Relaxed point defects in Ta4BC3 (Cmcm)

Each is one defect in a periodic cell, named by the atoms that it adds and removes. Nearby atoms may have rearranged, and its site needn't be the most stable one. Unless it was free, the lattice is the bulk crystal's, which may come from another functional.

Cu in place of one Ta atom (B18C54CuTa71), relaxed in r2SCAN:
144
Lattice="0 0 9.418 -9.5152 0 0 23.7879 -17.9662 0" pbc="T T T"
Cu 14.273 -16.665 0.785
Ta 17.496 -16.683 0.785
Ta 20.565 -16.683 0.785
C 14.273 -14.576 0.785
C 11.107 -14.538 0.785
C 17.439 -14.538 0.785
Ta 7.928 -12.377 0.785
Ta 11.103 -12.377 0.785
Ta 14.273 -12.262 0.785
C 4.758 -10.117 0.785
C 7.931 -10.121 0.785
C 11.1 -10.121 0.785
Ta 1.584 -7.894 0.785
Ta 4.758 -7.929 0.785
Ta 7.931 -7.894 0.785
C -1.586 -5.604 0.785
C 1.586 -5.604 0.785
C 4.758 -5.613 0.785
Ta -4.758 -3.367 0.785
Ta -1.588 -3.381 0.785
Ta 1.588 -3.381 0.785
B -7.932 -0.464 0.785
B -4.758 -0.528 0.785
B -1.583 -0.464 0.785
Ta 12.708 -14.576 2.335
Ta 15.838 -14.576 2.335
Ta 0 -1.248 2.321
B 15.867 -17.466 2.362
B 19.03 -17.47 2.355
B 22.194 -17.466 2.362
Ta 19.03 -14.582 2.354
C 9.515 -12.358 2.352
C 12.689 -12.366 2.352
C 15.857 -12.366 2.352
Ta 6.353 -10.075 2.365
Ta 9.515 -10.061 2.355
Ta 12.677 -10.075 2.365
C 3.171 -7.847 2.355
C 6.344 -7.847 2.355
C 9.515 -7.839 2.354
Ta 0 -5.603 2.358
Ta 3.174 -5.599 2.351
Ta 6.342 -5.599 2.351
C -3.171 -3.449 2.356
C 0 -3.431 2.354
C 3.171 -3.449 2.356
Ta -6.341 -1.29 2.351
Ta -3.175 -1.29 2.351
Ta 14.273 -16.697 3.916
Ta 17.434 -16.673 3.917
Ta 20.626 -16.673 3.917
C 11.103 -14.52 3.923
C 14.273 -14.538 3.918
C 17.442 -14.52 3.923
Ta 7.932 -12.368 3.925
Ta 11.098 -12.368 3.925
Ta 14.273 -12.376 3.919
C 4.758 -10.123 3.925
C 7.93 -10.125 3.925
C 11.1 -10.125 3.925
Ta 1.586 -7.904 3.926
Ta 4.758 -7.897 3.927
Ta 7.93 -7.904 3.926
C -1.586 -5.601 3.922
C 1.586 -5.601 3.922
C 4.758 -5.609 3.925
Ta -4.758 -3.391 3.928
Ta -1.579 -3.363 3.922
Ta 1.579 -3.363 3.922
B -7.921 -0.514 3.923
B -4.758 -0.488 3.925
B -1.594 -0.514 3.923
B 15.859 -17.46 5.494
B 19.03 -17.455 5.494
B 22.202 -17.46 5.494
Ta 12.699 -14.595 5.494
Ta 15.847 -14.595 5.494
Ta 19.03 -14.608 5.494
C 9.515 -12.365 5.494
C 12.691 -12.366 5.494
C 15.855 -12.366 5.494
Ta 6.342 -10.064 5.494
Ta 9.515 -10.058 5.494
Ta 12.688 -10.064 5.494
C 3.171 -7.844 5.494
C 6.344 -7.844 5.494
C 9.515 -7.84 5.494
Ta 0 -5.606 5.494
Ta 3.165 -5.605 5.494
Ta 6.351 -5.605 5.494
C -3.169 -3.452 5.494
C 3.169 -3.452 5.494
C 0 -3.444 5.494
Ta -6.342 -1.294 5.494
Ta -3.174 -1.294 5.494
Ta 0 -1.28 5.494
Ta 14.273 -16.697 7.072
Ta 17.434 -16.673 7.071
Ta 20.626 -16.673 7.071
C 11.103 -14.52 7.064
C 14.273 -14.538 7.069
C 17.442 -14.52 7.064
Ta 7.932 -12.368 7.062
Ta 11.098 -12.368 7.062
Ta 14.273 -12.376 7.068
C 4.758 -10.123 7.063
C 7.93 -10.125 7.062
C 11.1 -10.125 7.062
Ta 1.586 -7.904 7.062
Ta 4.758 -7.897 7.06
Ta 7.93 -7.904 7.062
C -1.586 -5.601 7.065
C 1.586 -5.601 7.065
C 4.758 -5.609 7.063
Ta -4.758 -3.391 7.059
Ta -1.579 -3.363 7.066
Ta 1.579 -3.363 7.066
B -7.921 -0.514 7.065
B -4.758 -0.488 7.063
B -1.594 -0.514 7.065
B 15.867 -17.466 8.626
B 19.03 -17.47 8.632
B 22.194 -17.466 8.626
Ta 19.03 -14.582 8.633
C 9.515 -12.358 8.636
C 12.689 -12.366 8.636
C 15.857 -12.366 8.636
Ta 6.353 -10.075 8.623
Ta 9.515 -10.061 8.633
Ta 12.677 -10.075 8.623
C 3.171 -7.847 8.633
C 6.344 -7.847 8.633
C 9.515 -7.839 8.633
Ta 0 -5.603 8.63
Ta 3.174 -5.599 8.637
Ta 6.342 -5.599 8.637
C -3.171 -3.449 8.632
C 0 -3.431 8.634
C 3.171 -3.449 8.632
Ta -6.341 -1.29 8.637
Ta -3.175 -1.29 8.637
Ta 12.708 -14.576 8.653
Ta 15.838 -14.576 8.653
Ta 0 -1.248 8.666

Cu in place of one B atom (B17C54CuTa72), relaxed in r2SCAN:
144
Lattice="0 0 9.418 -9.5152 0 0 23.7879 -17.9662 0" pbc="T T T"
Ta 14.273 -16.683 0.785
Ta 17.414 -16.66 0.785
Ta 20.646 -16.66 0.785
C 11.098 -14.514 0.785
C 14.273 -14.511 0.785
C 17.447 -14.514 0.785
Ta 7.931 -12.363 0.785
Ta 11.099 -12.363 0.785
Ta 14.273 -12.361 0.785
C 4.758 -10.124 0.785
C 7.93 -10.125 0.785
C 11.1 -10.125 0.785
Ta 1.584 -7.91 0.785
Ta 4.758 -7.9 0.785
Ta 7.932 -7.91 0.785
C -1.586 -5.613 0.785
C 1.586 -5.613 0.785
C 4.758 -5.627 0.785
Ta -4.758 -3.409 0.785
Ta -1.583 -3.38 0.785
Ta 1.583 -3.38 0.785
Cu -4.758 -0.674 0.785
B -7.925 -0.521 0.785
B -1.59 -0.521 0.785
Ta 3.173 -5.613 2.35
Ta 6.342 -5.613 2.35
B 15.846 -17.449 2.365
B 19.03 -17.378 2.424
B 22.215 -17.449 2.365
Ta 12.693 -14.587 2.358
Ta 15.852 -14.587 2.358
Ta 19.03 -14.612 2.362
C 9.515 -12.36 2.353
C 12.686 -12.357 2.353
C 15.859 -12.357 2.353
Ta 6.345 -10.065 2.353
Ta 9.515 -10.062 2.351
Ta 12.686 -10.065 2.353
C 3.171 -7.849 2.355
C 6.344 -7.849 2.355
C 9.515 -7.845 2.355
Ta 0 -5.612 2.351
C -3.17 -3.455 2.355
C 0 -3.46 2.351
C 3.17 -3.455 2.355
Ta -6.413 -1.305 2.448
Ta -3.102 -1.305 2.448
Ta 0 -1.29 2.368
Ta 14.273 -16.654 3.935
Ta 17.434 -16.659 3.941
Ta 20.627 -16.659 3.941
C 11.103 -14.503 3.924
C 14.273 -14.495 3.923
C 17.442 -14.503 3.924
Ta 7.932 -12.353 3.921
Ta 11.098 -12.353 3.921
Ta 14.273 -12.347 3.922
C 4.758 -10.119 3.923
C 7.93 -10.122 3.923
C 11.101 -10.122 3.923
Ta 1.586 -7.907 3.924
Ta 4.758 -7.908 3.926
Ta 7.929 -7.907 3.924
C -1.585 -5.617 3.923
C 1.585 -5.617 3.923
C 4.758 -5.615 3.924
Ta -4.758 -3.391 3.925
Ta -1.575 -3.399 3.931
Ta 1.575 -3.399 3.931
B -7.956 -0.468 3.944
B -4.758 -0.475 3.943
B -1.559 -0.468 3.944
B 15.845 -17.461 5.494
B 19.03 -17.474 5.494
B 22.216 -17.461 5.494
Ta 12.693 -14.568 5.494
Ta 15.852 -14.568 5.494
Ta 19.03 -14.576 5.494
C 9.515 -12.354 5.494
C 12.686 -12.351 5.494
C 15.859 -12.351 5.494
Ta 6.344 -10.066 5.494
Ta 9.515 -10.065 5.494
Ta 12.687 -10.066 5.494
C 3.171 -7.847 5.494
C 6.344 -7.847 5.494
C 9.515 -7.848 5.494
Ta 0 -5.615 5.494
Ta 3.173 -5.61 5.494
Ta 6.342 -5.61 5.494
C -3.168 -3.462 5.494
C 0 -3.461 5.494
C 3.168 -3.462 5.494
Ta -6.356 -1.303 5.494
Ta -3.159 -1.303 5.494
Ta 0 -1.296 5.494
Ta 17.434 -16.659 7.047
Ta 20.627 -16.659 7.047
B -7.956 -0.468 7.044
B -4.758 -0.475 7.045
B -1.559 -0.468 7.044
Ta 14.273 -16.654 7.053
C 11.103 -14.503 7.063
C 14.273 -14.495 7.065
C 17.442 -14.503 7.063
Ta 7.932 -12.353 7.067
Ta 11.098 -12.353 7.067
Ta 14.273 -12.347 7.066
C 4.758 -10.119 7.065
C 7.93 -10.122 7.064
C 11.101 -10.122 7.064
Ta 1.586 -7.907 7.064
Ta 4.758 -7.908 7.062
Ta 7.929 -7.907 7.064
C -1.585 -5.617 7.064
C 1.585 -5.617 7.064
C 4.758 -5.615 7.064
Ta -4.758 -3.391 7.063
Ta -1.575 -3.399 7.057
Ta 1.575 -3.399 7.057
Ta -6.413 -1.305 8.539
Ta -3.102 -1.305 8.539
B 15.846 -17.449 8.623
B 19.03 -17.378 8.563
B 22.215 -17.449 8.623
Ta 12.693 -14.587 8.63
Ta 15.852 -14.587 8.63
Ta 19.03 -14.612 8.625
C 9.515 -12.36 8.635
C 12.686 -12.357 8.634
C 15.859 -12.357 8.634
Ta 6.345 -10.065 8.635
Ta 9.515 -10.062 8.636
Ta 12.686 -10.065 8.635
C 3.171 -7.849 8.633
C 6.344 -7.849 8.633
C 9.515 -7.845 8.633
Ta 0 -5.612 8.637
Ta 3.173 -5.613 8.638
Ta 6.342 -5.613 8.638
C -3.17 -3.455 8.633
C 0 -3.46 8.636
C 3.17 -3.455 8.633
Ta 0 -1.29 8.62

Cu in place of one C atom (B18C53CuTa72), relaxed in r2SCAN:
144
Lattice="0 0 9.418 -9.5152 0 0 23.7879 -17.9662 0" pbc="T T T"
Ta 14.275 -16.696 0.785
Ta 17.445 -16.678 0.785
Ta 20.619 -16.678 0.785
C 14.275 -14.594 0.785
C 11.098 -14.519 0.785
C 17.451 -14.519 0.785
Ta 14.274 -12.529 0.785
Ta 7.922 -12.36 0.786
Ta 11.113 -12.36 0.786
Cu 4.759 -10.104 0.786
C 7.935 -10.123 0.786
C 11.099 -10.123 0.786
Ta 1.597 -7.897 0.786
Ta 7.922 -7.897 0.786
Ta 4.759 -7.701 0.786
C -1.582 -5.603 0.785
C 1.585 -5.603 0.785
C 4.759 -5.577 0.785
Ta -4.756 -3.418 0.785
Ta -1.585 -3.365 0.785
Ta 1.588 -3.365 0.785
B -7.926 -0.52 0.785
B -4.756 -0.487 0.785
B -1.586 -0.52 0.785
Ta 9.517 -10.054 2.336
C 9.517 -7.834 2.35
Ta 0.002 -5.598 2.347
B 15.862 -17.473 2.356
B 19.032 -17.46 2.355
B 22.202 -17.473 2.356
Ta 12.67 -14.584 2.373
Ta 15.879 -14.583 2.373
Ta 19.032 -14.596 2.351
C 9.517 -12.362 2.353
C 12.684 -12.367 2.36
C 15.866 -12.367 2.36
C 3.168 -7.835 2.359
C 6.35 -7.836 2.359
Ta 3.152 -5.592 2.373
Ta 6.366 -5.592 2.373
C -3.17 -3.44 2.355
C 0.002 -3.446 2.355
C 3.173 -3.44 2.355
Ta -6.34 -1.291 2.355
Ta -3.171 -1.291 2.356
Ta 0.002 -1.295 2.359
Ta 6.461 -10.075 2.464
Ta 12.573 -10.074 2.464
Ta 14.274 -16.678 3.925
Ta 17.445 -16.679 3.925
Ta 20.619 -16.679 3.925
C 11.101 -14.524 3.927
C 14.274 -14.519 3.929
C 17.448 -14.524 3.927
Ta 7.939 -12.379 3.932
Ta 11.095 -12.379 3.932
Ta 14.274 -12.36 3.91
C 4.759 -10.124 3.924
Ta 1.582 -7.875 3.93
Ta 4.759 -7.897 3.909
Ta 7.937 -7.875 3.929
C -1.582 -5.599 3.929
C 1.585 -5.599 3.928
C 4.759 -5.604 3.926
Ta -4.756 -3.37 3.926
Ta -1.586 -3.377 3.927
Ta 1.589 -3.376 3.927
B -7.927 -0.504 3.924
B -4.756 -0.506 3.926
B -1.584 -0.504 3.924
C 7.958 -10.118 3.951
C 11.076 -10.119 3.951
B 15.859 -17.467 5.494
B 19.032 -17.464 5.494
B 22.204 -17.467 5.494
Ta 12.694 -14.592 5.494
Ta 15.855 -14.592 5.494
Ta 19.032 -14.601 5.494
C 9.517 -12.371 5.495
C 12.693 -12.361 5.495
C 15.857 -12.361 5.495
Ta 6.322 -10.056 5.495
Ta 12.712 -10.056 5.495
Ta 9.518 -10.049 5.495
C 3.18 -7.835 5.495
C 6.338 -7.835 5.495
C 9.517 -7.828 5.495
Ta 0.002 -5.59 5.494
Ta 3.18 -5.601 5.494
Ta 6.338 -5.601 5.494
C -3.172 -3.447 5.494
C 0.002 -3.447 5.494
C 3.175 -3.447 5.494
Ta -6.342 -1.291 5.494
Ta -3.17 -1.291 5.494
Ta 0.002 -1.291 5.494
C 7.958 -10.118 7.038
C 11.076 -10.119 7.038
Ta 14.274 -16.678 7.064
Ta 17.445 -16.679 7.064
Ta 20.618 -16.679 7.064
C 11.101 -14.524 7.062
C 14.274 -14.519 7.06
C 17.448 -14.524 7.062
Ta 7.939 -12.379 7.057
Ta 11.095 -12.378 7.057
Ta 14.274 -12.361 7.079
C 4.759 -10.124 7.065
Ta 1.582 -7.876 7.06
Ta 4.759 -7.897 7.08
Ta 7.937 -7.875 7.06
C -1.582 -5.599 7.06
C 1.585 -5.599 7.06
C 4.759 -5.604 7.063
Ta -4.756 -3.37 7.063
Ta -1.586 -3.377 7.062
Ta 1.589 -3.376 7.062
B -7.927 -0.504 7.065
B -4.756 -0.506 7.063
B -1.584 -0.504 7.065
Ta 6.461 -10.075 8.526
Ta 12.573 -10.074 8.525
B 15.862 -17.474 8.633
B 19.032 -17.46 8.634
B 22.202 -17.473 8.633
Ta 12.67 -14.584 8.616
Ta 15.879 -14.583 8.616
Ta 19.032 -14.596 8.638
C 9.517 -12.362 8.636
C 12.684 -12.367 8.629
C 15.866 -12.367 8.629
C 3.168 -7.835 8.631
C 6.35 -7.836 8.63
C 9.517 -7.834 8.64
Ta 0.002 -5.598 8.642
Ta 3.152 -5.592 8.615
Ta 6.366 -5.592 8.615
C -3.17 -3.44 8.633
C 0.002 -3.446 8.634
C 3.173 -3.44 8.633
Ta -6.34 -1.291 8.633
Ta -3.171 -1.291 8.633
Ta 0.002 -1.295 8.63
Ta 9.517 -10.054 8.653
